Relaxed structures: P4/mmm MnGa(001) on P4/nmm BiOCl(001)

2 cells of MnGa(001) on 1 of BiOCl(001), with [1-10] along [100]; the film is strained by −0.5% and −0.5% in the plane and +0.5% along its normal. The learned potential PET-MAD placed the film on the substrate, for up to three pairs of terminations. DFT then relaxed up to 6 Å on each side of the interface, with the rest of the substrate held and the rest of the film rigid, and the same atoms of each slab alone.

The slab of P4/nmm BiOCl(001) alone (6 Bi, 6 Cl and 6 O atoms), relaxed in r2SCAN+rVV10:
18
Lattice="3.8929 0 0 0 3.8929 0 0 0 33.6" pbc="T T F"
Cl 1.946 0.005 6.818
Bi 3.888 1.946 8.194
O 3.892 0.004 9.448
O 1.945 1.949 9.447
Bi 1.944 0.005 10.697
Cl 0 1.946 12.036
Cl 1.946 0 14.211
Bi 0 1.946 15.541
O 0 0 16.799
O 1.946 1.946 16.799
Bi 1.946 0 18.057
Cl 0 1.946 19.388
Cl 1.946 0 21.563
Bi 3.889 1.948 22.906
O 0 0.002 24.157
O 1.946 1.947 24.157
Bi 1.947 0.002 25.408
Cl 0.001 1.948 26.782

The strained slab of P4/mmm MnGa(001) alone (8 Ga and 8 Mn atoms), relaxed in r2SCAN+rVV10:
16
Lattice="3.8929 0 0 0 3.8929 0 0 0 25.92" pbc="T T F"
Mn 3.887 0.012 6.582
Mn 1.941 1.958 6.582
Ga 1.941 0.012 8.394
Ga 3.887 1.958 8.394
Mn 3.887 0.012 10.209
Mn 1.941 1.958 10.209
Ga 1.941 0.012 12.045
Ga 3.887 1.958 12.045
Mn 3.887 0.012 13.875
Mn 1.941 1.958 13.875
Ga 1.941 0.012 15.706
Ga 3.887 1.958 15.706
Mn 3.887 0.012 17.536
Mn 1.941 1.958 17.536
Ga 1.941 0.012 19.366
Ga 3.887 1.958 19.366

The interface (6 Bi, 6 Cl, 8 Ga, 8 Mn and 6 O atoms), relaxed in r2SCAN+rVV10:
34
Lattice="3.8929 0 0 0 3.8929 0 0 0 50.4" pbc="T T F"
Cl 1.946 0.005 7.616
Bi 3.888 1.946 8.992
O 3.892 0.004 10.246
O 1.945 1.949 10.244
Bi 1.944 0.005 11.494
Cl 0 1.946 12.834
Cl 1.946 0 15.009
Bi 0 1.946 16.339
O 0 0 17.597
O 1.946 1.946 17.597
Bi 1.946 0 18.855
Cl 0 1.946 20.186
Cl 1.946 0 22.361
Bi 3.89 1.946 23.679
O 1.944 1.946 24.934
O 3.89 3.892 24.934
Bi 1.943 3.892 26.174
Cl 3.887 1.942 27.493
Ga 1.927 3.877 30.034
Ga 3.871 1.929 30.133
Mn 1.925 1.93 31.783
Mn 3.872 3.876 31.783
Ga 3.871 1.929 33.602
Ga 1.925 3.876 33.571
Mn 1.924 1.929 35.428
Mn 3.871 3.875 35.428
Ga 3.871 1.929 37.258
Ga 1.924 3.875 37.258
Mn 1.924 1.929 39.089
Mn 3.871 3.875 39.089
Ga 3.871 1.929 40.919
Ga 1.924 3.875 40.919
Mn 1.924 1.929 42.749
Mn 3.871 3.875 42.749

The strained slab of P4/mmm MnGa(001) alone (8 Ga and 8 Mn atoms), relaxed in r2SCAN+rVV10:
16
Lattice="3.8929 0 0 0 3.8929 0 0 0 25.92" pbc="T T F"
Ga 3.869 1.927 6.546
Ga 1.923 3.874 6.546
Mn 1.923 1.927 8.393
Mn 3.869 3.874 8.393
Ga 3.869 1.927 10.221
Ga 1.923 3.874 10.221
Mn 1.923 1.927 12.045
Mn 3.869 3.874 12.045
Ga 3.869 1.927 13.875
Ga 1.923 3.874 13.875
Mn 1.923 1.927 15.706
Mn 3.869 3.874 15.706
Ga 3.869 1.927 17.536
Ga 1.923 3.874 17.536
Mn 1.923 1.927 19.366
Mn 3.869 3.874 19.366
